Sr2CaZn2P4 (C2/m)

Sr2CaZn2P4 was built from Sr3Zn2P4 (C2/m; itself a constructed crystal) by replacing 33.3% of the Sr by Ca in an ordered pattern.

We optimised the atoms and lattice with plane-wave r2SCAN in our DFT code, keeping the symmetry. For comparison we relaxed it with the hybrid HSE06 (our DFT code) and PBEsol (our DFT code).

Computing times, on virtual CPUs of a shared AMD EPYC server
Method | k-points | One run
r2SCAN (our DFT code) | 7×5×7 | 85 s on 1 CPU
PBEsol (our DFT code) | 7×5×7 | 44 s on 1 CPU
r2SCAN+rVV10 (VASP) | 7×5×7 | not given
r2SCAN50 (VASP) | 4×3×4 | not given
HSE06 (our DFT code) | 4×3×4 | 90 s on 1 CPU
One run is the wall time to compute the 9-atom cell from scratch, at fixed geometry with those k-points, plus any analysis of its bands, orbitals and charges, which differs between methods. Semilocal runs correct the energies, forces and stresses of HSE06 (our DFT code) for a coarse k-mesh, and a single run's time leaves them out.

The formation energy's elemental references include orthorhombic P. The HSE06 k-mesh is coarse, which can put its gap about 0.1 eV off.

Band gap (eV): r2SCAN gives 0.02, HSE06 gives 0.48, PBEsol gives 0.00
Formation energy (eV/atom): r2SCAN gives −1.030, HSE06 gives −0.963, PBEsol gives −0.898
Volume per atom (Å³): r2SCAN gives 21.97, HSE06 gives 22.08, PBEsol gives 21.21
Bulk modulus (GPa): PBEsol gives 61
Harmonic-mean electron mass (m_e): HSE06 gives 0.457
Harmonic-mean hole mass (m_e): HSE06 gives 0.35

The r2SCAN gap is so narrow that the bands may be crossed or inverted. GAM in the program VASP disagrees on the formation energy, giving −0.479 eV/atom.

At 0 K, r2SCAN finds no imaginary vibration at the zone centre. Its r2SCAN energy of mixing from Sr3Zn2P4 and Ca3Zn2P4 in the C2/m structure is −11 meV/atom.

The crystal is monoclinic (C2/m). Its primitive cell in fractional coordinates:
a, b, c = 4.202, 6.556, 8.019 Å; α, β, γ = 111.15°, 105.19°, 90°
P 0.2024 0.1769 0.4048
P 0.7976 0.8231 0.5952
P 0.491 0.3201 0.9819
P 0.509 0.6799 0.0181
Zn 0.3308 0.0314 0.6617
Zn 0.6692 0.9686 0.3383
Ca 0 0 0
Sr 0.1431 0.5782 0.2861
Sr 0.8569 0.4218 0.7139